Relaxed structures from a DFT study of Al substituting for Ni at the asymmetric 52.2° grain boundary (3 -4 0)/(2 -11 10) (Σ75) in CsCl-type NiAl

They can include metastable forms and reference structures, such as a clean host or a free molecule. Learned potentials proposed many of the starting structures, and made any amorphous part.

A form of the boundary (Al171Ni139), relaxed in r2SCAN:
310
Lattice="8.5913 0 0.0071 -2.8638 14.3188 -0.0118 2.2413 -4.4711 31.5357" pbc="T T T"
Al 0 0 0
Al 0 14.315 -0.008
Al 2.889 14.301 -0.009
Ni -1.427 12.311 0.292
Ni 1.439 12.313 0.298
Ni 4.298 12.341 0.286
Al 0.004 10.307 0.534
Al 2.876 10.32 0.524
Al 5.729 10.309 0.522
Ni -1.424 8.293 0.831
Ni 1.456 8.3 0.805
Ni 4.275 8.305 0.779
Al 0.023 6.302 1.168
Al 2.87 6.298 1.2
Al 5.696 6.306 1.165
Ni 1.432 4.287 1.482
Ni 4.303 4.293 1.472
Ni 7.137 4.333 1.461
Al -0.017 2.29 1.719
Al 2.872 2.276 1.727
Al 5.711 2.283 1.72
Ni 1.424 0.301 2.09
Ni 4.296 0.294 2.066
Ni 7.159 0.301 2.065
Al 0.007 12.615 2.287
Al 2.87 12.617 2.298
Al 5.729 12.613 2.278
Ni -1.441 10.599 2.527
Ni 1.446 10.582 2.501
Ni 4.319 10.599 2.518
Al 0.027 8.584 2.793
Al 2.884 8.572 2.796
Al 5.691 8.577 2.769
Ni 7.156 6.616 3.102
Ni 1.463 6.559 3.247
Ni 4.284 6.557 3.26
Al 2.874 4.558 3.44
Al -0.048 4.598 3.452
Al 5.744 4.565 3.504
Ni 7.103 2.536 3.699
Ni 1.428 2.599 3.684
Ni 4.3 2.549 3.777
Al 2.838 0.577 4.106
Al 5.749 0.561 4.102
Al 8.589 0.581 4.13
Ni -1.448 12.877 4.289
Ni 1.419 12.926 4.342
Ni 4.352 12.854 4.322
Al 5.796 10.841 4.549
Al 0.018 10.906 4.479
Al 2.879 10.892 4.47
Ni -1.479 8.786 4.693
Ni 1.484 8.901 4.725
Ni 4.299 8.878 4.773
Al 5.78 6.777 5.147
Al 0.012 6.859 5.145
Al 2.862 6.89 5.324
Ni 1.463 4.787 5.408
Ni 4.208 4.834 5.461
Al -0.119 2.95 5.578
Al 2.834 2.779 5.777
Al 5.667 2.882 5.825
Ni 4.328 0.798 6.139
Ni 7.151 0.889 6.299
Al -0.024 13.059 6.304
Al 2.906 13.192 6.298
Ni 4.312 11.069 6.447
Al 5.711 12.984 6.373
Al -0.052 9.298 6.507
Ni 1.596 11.197 6.506
Al 5.673 9.005 6.726
Al 2.864 9.205 6.809
Al 0.962 0.947 6.921
Al -0.205 5.172 7.218
Ni 7.228 7.129 7.166
Al 5.493 5.364 7.401
Al 2.683 5.053 7.52
Ni 1.177 3.228 7.603
Ni 3.54 7.236 7.908
Al 7.398 2.713 8.084
Al 3.352 1.468 8.242
Al 1.134 7.592 8.198
Ni 4.183 -1.131 8.364
Al 5.923 11.072 8.362
Ni -1.181 9.094 8.493
Al 0.352 10.905 8.532
Al 3.346 11.741 8.498
Ni 8.189 -0.173 8.733
Al 5.883 0.547 8.683
Al 1.854 -0.926 8.878
Al 5.508 7.775 9.115
Al 5.074 3.159 9.41
Al 1.037 1.69 9.484
Ni 6.646 5.05 9.467
Ni 2.704 3.565 9.579
Al 0.439 4.436 9.659
Al 3.928 5.707 9.794
Al -0.701 7.1 9.983
Al 3.023 8.474 10.031
Ni 0.617 9.138 10.322
Ni 4.438 10.551 10.418
Ni 6.295 -1.128 10.539
Al 6.822 9.824 10.553
Al 2.034 11.118 10.644
Ni -0.319 11.827 10.692
Al 5.836 12.555 10.724
Al 3.944 -0.494 10.828
Al 7.762 0.791 11.06
Ni 5.404 1.446 11.225
Al 3.051 2.081 11.374
Al 6.897 3.447 11.41
Ni 0.698 2.83 11.513
Ni 4.484 4.113 11.571
Al 2.135 4.808 11.71
Ni -0.296 5.427 11.733
Al 5.927 6.16 11.724
Ni 3.553 6.785 11.993
Al 1.185 7.431 11.999
Ni 7.412 8.11 12.202
Al 4.951 8.815 12.168
Ni 2.574 9.421 12.276
Al 0.175 10.178 12.488
Ni 6.321 10.93 12.552
Al 3.934 11.536 12.592
Ni 1.555 12.236 12.72
Al 2.051 -1.415 12.791
Ni 8.255 -0.811 12.954
Al 5.905 -0.16 12.965
Ni 3.552 0.515 13.122
Al 1.137 1.158 13.196
Ni 7.358 1.831 13.24
Al 4.974 2.525 13.396
Ni 2.562 3.17 13.527
Al 0.179 3.861 13.623
Ni 6.388 4.537 13.587
Al 4.017 5.182 13.777
Ni 1.633 5.866 13.86
Ni 5.455 7.208 13.948
Al 7.836 6.506 13.952
Al 3.059 7.875 14.146
Ni 0.676 8.522 14.235
Al 6.857 9.222 14.32
Ni 4.478 9.89 14.375
Al 2.085 10.55 14.505
Ni -0.325 11.228 14.614
Al 5.89 11.892 14.739
Ni 6.369 -1.752 14.785
Al 3.996 -1.103 14.943
Ni 1.616 -0.42 15
Al 7.81 0.246 15.12
Ni 5.43 0.904 15.182
Al 3.045 1.569 15.34
Ni 0.664 2.234 15.422
Al 6.858 2.915 15.46
Ni 4.466 3.571 15.578
Al 2.087 4.246 15.712
Ni -0.298 4.914 15.765
Al 5.908 5.581 15.819
Ni 3.529 6.256 15.953
Al 1.137 6.912 16.071
Ni 7.33 7.593 16.109
Al 4.95 8.258 16.191
Ni 2.565 8.923 16.349
Al 0.185 9.581 16.411
Ni 6.378 10.247 16.531
Al 3.999 10.93 16.588
Ni 1.625 11.579 16.746
Al 2.105 -2.065 16.792
Ni 8.32 -1.401 16.917
Al 5.91 -0.723 17.026
Ni 3.517 -0.063 17.156
Al 1.138 0.605 17.211
Ni 7.319 1.305 17.295
Al 4.936 1.952 17.385
Ni 2.54 2.619 17.583
Al 0.159 3.321 17.578
Ni 6.362 3.961 17.671
Al 3.978 4.645 17.753
Ni 1.607 5.29 17.944
Al 7.816 5.966 17.908
Ni 5.433 6.657 18.004
Al 3.021 7.302 18.135
Ni 0.637 7.996 18.291
Al 6.858 8.669 18.335
Ni 4.443 9.312 18.409
Al 2.089 9.987 18.565
Ni -0.26 10.638 18.577
Al 5.944 11.242 18.74
Ni 6.44 -2.409 18.811
Al 4.06 -1.709 18.939
Ni 1.674 -1.103 18.979
Al 7.82 -0.351 19.043
Ni 5.421 0.406 19.254
Ni 0.583 1.717 19.329
Al 3.044 1.012 19.363
Al 6.81 2.396 19.532
Ni 4.442 3.042 19.538
Al 2.068 3.667 19.807
Ni 8.291 4.4 19.798
Al 5.86 5.019 19.821
Ni 3.511 5.714 19.96
Ni 7.297 6.997 20.018
Al 1.098 6.381 20.121
Al 4.943 7.746 20.157
Ni 2.59 8.381 20.306
Al 0.233 9.037 20.471
Al 4.051 10.321 20.703
Al 2.159 -2.728 20.807
Ni 8.314 -2 20.839
Al 5.961 -1.291 20.887
Al 1.173 0.003 20.978
Ni 1.7 10.955 20.992
Ni 3.557 -0.724 21.113
Ni 7.378 0.689 21.209
Al 4.972 1.353 21.5
Al 8.696 2.727 21.548
Al 4.067 4.12 21.736
Al 7.555 5.391 21.872
Ni 5.291 6.262 21.951
Al 6.958 8.137 22.047
Ni 1.349 4.777 22.063
Al 2.921 6.668 22.121
Al 2.487 2.052 22.415
Al 6.141 10.753 22.652
Al 2.112 9.28 22.847
Ni -0.194 10 22.797
Al 4.648 -1.914 23.033
Al 7.643 -1.078 22.999
Ni 9.175 0.733 23.037
Al 2.072 -1.245 23.169
Ni 3.812 10.958 23.167
Al 6.861 2.235 23.333
Al 4.643 8.359 23.289
Al 0.597 7.114 23.447
Ni 4.455 2.591 23.623
Ni 6.818 6.599 23.928
Al 5.311 4.774 24.011
Al 2.502 4.463 24.13
Al 8.2 4.655 24.313
Ni 0.767 2.699 24.365
Al 7.032 8.88 24.609
Al 5.13 0.622 24.722
Al 2.322 0.822 24.805
Ni 6.399 -1.37 25.025
Al 8.047 0.53 25.024
Ni 3.683 -1.242 25.084
Al 5.089 -3.365 25.233
Al 2.284 -3.157 25.157
Al 8.019 -3.232 25.227
Ni 0.844 8.938 25.232
Ni 3.667 9.029 25.392
Al 2.328 6.945 25.705
Al 5.161 7.048 25.754
Al 8.114 6.877 25.952
Ni 3.787 4.993 26.07
Ni 6.532 5.04 26.123
Al 5.132 2.937 26.207
Al 7.983 2.968 26.386
Al 2.215 3.05 26.383
Ni 3.696 0.949 26.758
Ni 6.511 0.926 26.806
Ni 9.473 1.041 26.838
Al 2.198 -1.014 26.982
Al 5.116 -1.065 27.061
Al 7.977 -1.079 27.051
Ni 6.576 -3.099 27.189
Ni 3.643 -3.027 27.209
Ni 9.443 -3.05 27.241
Al -0.594 9.246 27.401
Al 2.246 9.266 27.429
Al 5.157 9.25 27.425
Ni 6.566 7.228 27.847
Ni 0.891 7.291 27.832
Ni 3.695 7.278 27.754
Al 2.25 5.262 28.027
Al 8.043 5.229 28.079
Al 5.12 5.269 28.09
Ni 3.711 3.271 28.271
Ni 6.532 3.268 28.283
Ni 0.839 3.211 28.429
Al 7.968 1.243 28.737
Al 5.11 1.255 28.735
Al 2.304 1.25 28.761
Ni 3.676 -0.772 29.013
Ni 6.549 -0.755 29.03
Ni 9.436 -0.772 29.004
Al 5.125 -2.789 29.232
Al 7.987 -2.788 29.243
Al 2.266 -2.786 29.253
Ni 6.57 9.526 29.441
Ni 0.836 9.526 29.466
Ni 3.699 9.533 29.465
Al 2.284 7.544 29.811
Al 8.012 7.537 29.812
Al 5.122 7.551 29.804
Ni 6.563 5.54 30.049
Ni 0.858 5.494 30.07
Ni 3.692 5.534 30.059
Al 5.125 3.529 30.331
Al 2.299 3.521 30.366
Al 7.972 3.525 30.363
Ni 6.539 1.527 30.726
Ni 9.419 1.534 30.7
Ni 3.719 1.522 30.752
Al 2.266 -0.482 31.009
Al 5.119 -0.493 31.007
Al 7.99 -0.48 30.997
Ni 3.697 -2.514 31.245
Ni 6.556 -2.486 31.233
Ni 9.421 -2.484 31.239
